Relaxed structures: P4132 Ta3Al2C(100) on Fm-3m LiCl(100)

1 cell of Ta3Al2C(100) on 4 of LiCl(100), with [001] along [011]; the film is strained by +2.1% and +2.1% in the plane and −1.3% along its normal. The learned potential PET-MAD placed the film on the substrate, for up to three pairs of terminations. DFT then relaxed up to 6 Å on each side of the interface, with the rest of the substrate held and the rest of the film rigid, and the same atoms of each slab alone.

The interface (14 Al, 7 C, 32 Cl, 32 Li and 21 Ta atoms), relaxed in r2SCAN+rVV10:
106
Lattice="7.1879 0 0 0 7.1879 0 0 0 44.8" pbc="T T F"
Cl 0.003 3.591 6.606
Cl 3.597 3.591 6.606
Cl 0.003 7.185 6.606
Cl 3.597 7.185 6.606
Li 1.8 1.8 6.782
Li 5.394 1.8 6.782
Li 1.8 5.394 6.782
Li 5.394 5.394 6.782
Li 0.009 0.006 9.147
Li 3.603 0.006 9.147
Li 0.009 3.6 9.147
Li 3.603 3.6 9.147
Cl 1.797 1.794 9.213
Cl 5.391 1.794 9.213
Cl 1.797 5.388 9.213
Cl 5.391 5.388 9.213
Cl 0 0 11.731
Cl 3.594 0 11.731
Li 1.797 1.797 11.731
Li 5.391 1.797 11.731
Cl 0 3.594 11.731
Cl 3.594 3.594 11.731
Li 1.797 5.391 11.731
Li 5.391 5.391 11.731
Li 0 0 14.273
Li 3.594 0 14.273
Cl 1.797 1.797 14.273
Cl 5.391 1.797 14.273
Li 0 3.594 14.273
Li 3.594 3.594 14.273
Cl 1.797 5.391 14.273
Cl 5.391 5.391 14.273
Cl 0 0 16.814
Cl 3.594 0 16.814
Li 1.797 1.797 16.814
Li 5.391 1.797 16.814
Cl 0 3.594 16.814
Cl 3.594 3.594 16.814
Li 1.797 5.391 16.814
Li 5.391 5.391 16.814
Li 0 0 19.355
Li 3.594 0 19.355
Cl 1.797 1.797 19.355
Cl 5.391 1.797 19.355
Li 0 3.594 19.355
Li 3.594 3.594 19.355
Cl 1.797 5.391 19.355
Cl 5.391 5.391 19.355
Li 5.386 1.81 21.795
Li 5.395 5.336 21.826
Li 1.821 1.821 21.923
Cl 3.635 3.573 21.894
Cl 7.171 3.561 21.918
Li 1.833 5.351 21.888
Cl 3.649 7.181 21.915
Cl 7.155 7.18 21.934
Li 3.64 0.03 24.375
Cl 1.782 1.774 24.381
Cl 1.834 5.412 24.353
Cl 5.545 5.238 24.522
Li 0.105 7.179 24.469
Li 0.091 3.513 24.551
Cl 5.38 1.621 24.868
Li 3.344 3.514 25.091
Al 2.846 6.206 26.929
Ta 5.346 5.161 27.064
Ta 4.863 1.461 27.518
Al 0.251 3.117 27.698
C 6.079 6.937 27.955
Ta 3.149 3.844 28.312
Al 2.112 1.157 28.362
Ta 0.578 5.736 28.679
Ta 4.332 6.345 29.384
Al 5.678 3.703 29.454
Ta 6.66 0.971 29.757
C 2.477 5.184 29.817
Al 3.906 1.903 30.203
Ta 1.244 3.364 30.385
Ta 1.894 6.941 31.007
Al 6.476 5.521 31.201
C 0.706 1.541 31.55
Ta 3.708 4.531 31.576
Al 4.704 0.138 31.974
Ta 6.107 2.747 32.15
Ta 2.514 2.105 32.759
Al 1.105 4.746 32.946
Ta 0.121 0.315 33.321
C 4.305 3.316 33.322
Al 2.887 6.522 33.678
Ta 5.507 5.119 33.866
Ta 4.845 1.509 34.519
Al 0.306 2.954 34.668
Ta 3.07 3.911 35.029
C 6.069 6.893 35.051
Al 2.128 1.174 35.445
Ta 0.68 5.684 35.554
Ta 4.287 6.356 36.244
Al 5.694 3.651 36.437
Ta 6.776 0.939 36.675
C 2.482 5.156 36.672
Al 3.751 1.817 37.396
Ta 1.253 3.491 37.386
C 1.475 1.467 37.71
Ta 1.776 6.645 37.982
Al 6.393 5.636 38.135
Ta 3.744 4.521 38.224

The strained slab of P4132 Ta3Al2C(100) alone (14 Al, 7 C and 21 Ta atoms), relaxed in r2SCAN+rVV10:
42
Lattice="7.1879 0 0 0 7.1879 0 0 0 25.6" pbc="T T F"
Al 2.999 6.281 7.076
Ta 5.383 5.112 7.389
Ta 4.911 1.404 7.883
Al 0.224 3.057 7.924
C 6.132 6.906 8.252
Ta 3.152 3.839 8.543
Al 2.134 1.112 8.626
Ta 0.647 5.692 8.931
Al 5.698 3.662 9.735
Ta 4.368 6.3 9.651
Ta 6.699 0.917 10.064
C 2.523 5.142 10.08
Al 3.923 1.871 10.477
Ta 1.278 3.324 10.64
Ta 1.933 6.888 11.282
Al 6.519 5.478 11.468
C 0.756 1.504 11.827
Ta 3.738 4.486 11.846
Al 4.745 0.093 12.246
Ta 6.145 2.706 12.415
Ta 2.551 2.06 13.027
Al 1.143 4.7 13.214
Ta 0.158 0.27 13.589
C 4.342 3.27 13.59
Al 2.925 6.477 13.947
Ta 5.545 5.074 14.134
Ta 4.882 1.463 14.788
Al 0.344 2.908 14.937
Ta 3.107 3.866 15.298
C 6.106 6.848 15.319
Al 2.165 1.129 15.714
Ta 0.717 5.639 15.822
Ta 4.324 6.31 16.512
Al 5.732 3.605 16.705
Ta 6.814 0.893 16.944
C 2.52 5.11 16.941
Al 3.788 1.771 17.664
Ta 1.291 3.446 17.655
C 1.512 1.422 17.979
Ta 1.813 6.6 18.25
Al 6.43 5.591 18.403
Ta 3.781 4.476 18.492

The interface (14 Al, 7 C, 32 Cl, 32 Li and 21 Ta atoms), relaxed in r2SCAN+rVV10:
106
Lattice="7.1879 0 0 0 7.1879 0 0 0 44.8" pbc="T T F"
Cl 0.003 3.591 6.555
Cl 3.597 3.591 6.555
Cl 0.003 7.185 6.555
Cl 3.597 7.185 6.555
Li 1.8 1.8 6.731
Li 5.394 1.8 6.731
Li 1.8 5.394 6.731
Li 5.394 5.394 6.731
Li 0.009 0.006 9.096
Li 3.603 0.006 9.096
Li 0.009 3.6 9.096
Li 3.603 3.6 9.096
Cl 1.797 1.794 9.161
Cl 5.391 1.794 9.161
Cl 1.797 5.388 9.161
Cl 5.391 5.388 9.161
Cl 0 0 11.68
Cl 3.594 0 11.68
Li 1.797 1.797 11.68
Li 5.391 1.797 11.68
Cl 0 3.594 11.68
Cl 3.594 3.594 11.68
Li 1.797 5.391 11.68
Li 5.391 5.391 11.68
Li 0 0 14.221
Li 3.594 0 14.221
Cl 1.797 1.797 14.221
Cl 5.391 1.797 14.221
Li 0 3.594 14.221
Li 3.594 3.594 14.221
Cl 1.797 5.391 14.221
Cl 5.391 5.391 14.221
Cl 0 0 16.763
Cl 3.594 0 16.763
Li 1.797 1.797 16.763
Li 5.391 1.797 16.763
Cl 0 3.594 16.763
Cl 3.594 3.594 16.763
Li 1.797 5.391 16.763
Li 5.391 5.391 16.763
Li 0 0 19.304
Li 3.594 0 19.304
Cl 1.797 1.797 19.304
Cl 5.391 1.797 19.304
Li 0 3.594 19.304
Li 3.594 3.594 19.304
Cl 1.797 5.391 19.304
Cl 5.391 5.391 19.304
Li 1.798 5.432 21.679
Li 1.799 1.738 21.79
Li 5.41 1.679 21.844
Li 5.381 5.499 21.84
Cl 0.059 7.166 21.816
Cl 3.557 7.181 21.769
Cl 0.042 3.611 21.937
Cl 3.525 3.591 21.93
Cl 5.475 1.728 24.281
Li 3.824 3.562 24.325
Cl 5.272 5.512 24.272
Li 6.827 3.645 24.38
Cl 1.94 1.389 24.63
Li 7.055 0.043 25.276
Li 3.884 0.138 25.292
Cl 1.558 4.597 25.399
Ta 2.351 2.307 26.991
Al 4.942 3.715 27.23
C 3.54 0.679 27.436
Ta 0.453 4.684 27.73
Al 6.789 1.892 27.846
Ta 5.072 6.566 28.129
Ta 1.723 7.127 28.614
Al 3.069 4.546 28.826
C 7.012 6.014 29.193
Ta 4.07 1.809 29.289
Al 1.324 2.751 29.619
Ta 5.834 4.181 29.855
Ta 6.487 0.53 30.395
Al 3.852 6.324 30.6
C 5.331 2.362 30.989
Ta 1.097 5.358 30.954
Al 2.077 0.924 31.331
Ta 3.483 3.563 31.545
Ta 7.092 2.923 32.19
Al 5.674 5.568 32.352
Ta 4.689 1.137 32.727
C 1.685 4.138 32.728
Al 0.273 0.158 33.098
Ta 2.903 5.931 33.288
Ta 2.252 2.329 33.866
Al 4.905 3.763 34.089
C 3.456 0.489 34.462
Ta 0.47 4.742 34.472
Al 6.694 1.985 34.838
Ta 5.307 6.53 35.054
Ta 1.622 0.001 35.609
Al 3.1 4.534 35.814
Ta 4.029 1.771 36.102
C 6.988 5.994 36.289
Al 1.288 2.784 36.625
Ta 5.877 4.096 36.762
Ta 6.447 0.773 37.348
Ta 1.199 5.399 37.676
Al 3.962 6.17 37.695
C 5.182 2.353 37.893
Al 2.05 0.89 38.278
Ta 3.521 3.387 38.329

The strained slab of P4132 Ta3Al2C(100) alone (14 Al, 7 C and 21 Ta atoms), relaxed in r2SCAN+rVV10:
42
Lattice="7.1879 0 0 0 7.1879 0 0 0 25.6" pbc="T T F"
Ta 2.456 2.281 7.167
Al 4.994 3.714 7.199
C 3.499 0.631 7.598
Al 6.858 1.814 7.835
Ta 0.451 4.592 7.878
Ta 5.052 6.522 8.18
Ta 1.726 7.072 8.707
Al 3.086 4.503 8.882
C 7.004 5.982 9.241
Ta 4.08 1.772 9.384
Al 1.339 2.693 9.709
Ta 5.835 4.136 9.915
Ta 6.489 0.473 10.464
Al 3.86 6.276 10.675
Ta 1.102 5.307 11.022
C 5.356 2.325 11.068
Al 2.085 0.877 11.414
Ta 3.496 3.528 11.628
Ta 7.111 2.879 12.264
Al 5.686 5.529 12.426
Ta 4.702 1.098 12.801
C 1.698 4.099 12.802
Al 0.286 0.119 13.173
Ta 2.916 5.893 13.362
Ta 2.264 2.29 13.941
Al 4.917 3.724 14.164
C 3.469 0.451 14.537
Ta 0.483 4.704 14.546
Al 6.707 1.946 14.913
Ta 5.319 6.491 15.129
Ta 1.634 7.15 15.684
Al 3.113 4.495 15.889
Ta 4.042 1.732 16.177
C 7.001 5.955 16.363
Al 1.3 2.745 16.699
Ta 5.89 4.057 16.836
Ta 6.46 0.735 17.422
Ta 1.211 5.36 17.75
Al 3.974 6.131 17.769
C 5.194 2.314 17.968
Al 2.063 0.851 18.352
Ta 3.533 3.348 18.403

The interface (14 Al, 7 C, 32 Cl, 32 Li and 21 Ta atoms), relaxed in r2SCAN+rVV10:
106
Lattice="7.1879 0 0 0 7.1879 0 0 0 46.08" pbc="T T F"
Cl 0.003 3.591 7.134
Cl 3.597 3.591 7.134
Cl 0.003 7.185 7.134
Cl 3.597 7.185 7.134
Li 1.8 1.8 7.31
Li 5.394 1.8 7.31
Li 1.8 5.394 7.31
Li 5.394 5.394 7.31
Li 0.009 0.006 9.675
Li 3.603 0.006 9.675
Cl 1.797 1.794 9.741
Cl 5.391 1.794 9.741
Li 0.009 3.6 9.675
Li 3.603 3.6 9.675
Cl 1.797 5.388 9.741
Cl 5.391 5.388 9.741
Cl 0 0 12.26
Cl 3.594 0 12.26
Li 1.797 1.797 12.26
Li 5.391 1.797 12.26
Cl 0 3.594 12.26
Cl 3.594 3.594 12.26
Li 1.797 5.391 12.26
Li 5.391 5.391 12.26
Li 0 0 14.801
Li 3.594 0 14.801
Cl 1.797 1.797 14.801
Cl 5.391 1.797 14.801
Li 0 3.594 14.801
Li 3.594 3.594 14.801
Cl 1.797 5.391 14.801
Cl 5.391 5.391 14.801
Cl 0 0 17.342
Cl 3.594 0 17.342
Li 1.797 1.797 17.342
Li 5.391 1.797 17.342
Cl 0 3.594 17.342
Cl 3.594 3.594 17.342
Li 1.797 5.391 17.342
Li 5.391 5.391 17.342
Li 0 0 19.884
Li 3.594 0 19.884
Cl 1.797 1.797 19.884
Cl 5.391 1.797 19.884
Li 0 3.594 19.884
Li 3.594 3.594 19.884
Cl 1.797 5.391 19.884
Cl 5.391 5.391 19.884
Li 5.431 5.331 22.327
Li 1.819 5.353 22.328
Li 5.456 1.827 22.416
Li 1.768 1.854 22.392
Cl 0.018 3.626 22.392
Cl 3.624 7.138 22.41
Cl 3.626 3.626 22.466
Cl 0.028 7.096 22.469
Li 3.565 0.268 24.792
Cl 5.463 1.658 24.834
Cl 1.782 1.853 24.804
Li 0.076 0.09 25.033
Li 3.626 3.364 25.185
Cl 2.004 5.597 25.211
Cl 5.501 5.078 25.468
Li 0.196 3.415 25.663
Ta 2.893 5.739 27.581
Al 4.129 1.242 27.81
C 0.022 3.181 27.797
Ta 5.314 3.967 27.863
Ta 1.998 3.258 28.454
Al 0.402 5.923 28.652
C 3.691 4.536 29.131
Ta 6.653 1.631 29.192
Al 2.209 0.531 29.463
Ta 4.939 6.316 29.593
Ta 4.273 2.756 30.284
Al 6.876 4.167 30.443
C 5.435 0.917 30.833
Ta 2.437 5.129 30.804
Al 1.487 2.369 31.175
Ta 0.072 6.902 31.377
Ta 3.667 0.377 32.013
Al 5.066 4.929 32.187
Ta 6.079 2.155 32.561
C 1.851 6.365 32.568
Al 3.285 3.147 32.938
Ta 0.654 4.555 33.125
Ta 1.303 0.966 33.741
Al 5.861 6.74 33.908
C 0.098 2.762 34.307
Ta 3.088 5.752 34.282
Al 4.068 1.337 34.683
Ta 5.474 3.954 34.87
Ta 1.891 3.309 35.485
Al 0.454 5.928 35.675
Ta 6.692 1.511 36.045
C 3.702 4.527 36.038
Al 2.231 0.528 36.426
Ta 4.908 6.338 36.534
Ta 4.313 2.716 37.229
Al 6.892 4.144 37.517
Ta 2.414 5.17 37.602
C 5.484 0.966 37.844
Al 1.689 2.29 38.255
Ta 7.151 6.933 38.253
Ta 3.711 0.254 38.765
Al 4.854 4.965 39.044

The strained slab of P4132 Ta3Al2C(100) alone (14 Al, 7 C and 21 Ta atoms), relaxed in r2SCAN+rVV10:
42
Lattice="7.1879 0 0 0 7.1879 0 0 0 25.6" pbc="T T F"
Ta 3.134 5.798 7.101
Al 4.23 1.265 7.226
Ta 5.312 3.814 7.381
C 0.098 3.472 7.589
Ta 2.101 3.265 7.937
Al 0.475 5.701 7.896
C 3.744 4.506 8.607
Ta 6.723 1.589 8.656
Al 2.237 0.488 8.852
Ta 5.001 6.267 9.042
Ta 4.318 2.741 9.785
Al 6.961 4.125 9.853
C 5.492 0.892 10.249
Ta 2.503 5.117 10.281
Al 1.563 2.326 10.624
Ta 0.137 6.86 10.81
Ta 3.755 0.344 11.454
Al 5.149 4.902 11.638
Ta 6.166 2.138 11.991
C 1.919 6.363 12.015
Al 3.358 3.123 12.387
Ta 0.728 4.532 12.574
Ta 1.377 0.943 13.19
Al 5.935 6.716 13.357
Ta 3.162 5.729 13.731
C 0.171 2.739 13.756
Al 4.141 1.314 14.132
Ta 5.548 3.93 14.319
Ta 1.964 3.286 14.934
Al 0.528 5.905 15.124
Ta 6.765 1.488 15.494
C 3.776 4.503 15.487
Al 2.304 0.505 15.875
Ta 4.981 6.315 15.983
Ta 4.386 2.693 16.678
Al 6.965 4.12 16.966
Ta 2.487 5.146 17.051
C 5.558 0.943 17.293
Al 1.762 2.267 17.704
Ta 0.036 6.91 17.702
Ta 3.784 0.231 18.214
Al 4.927 4.941 18.493
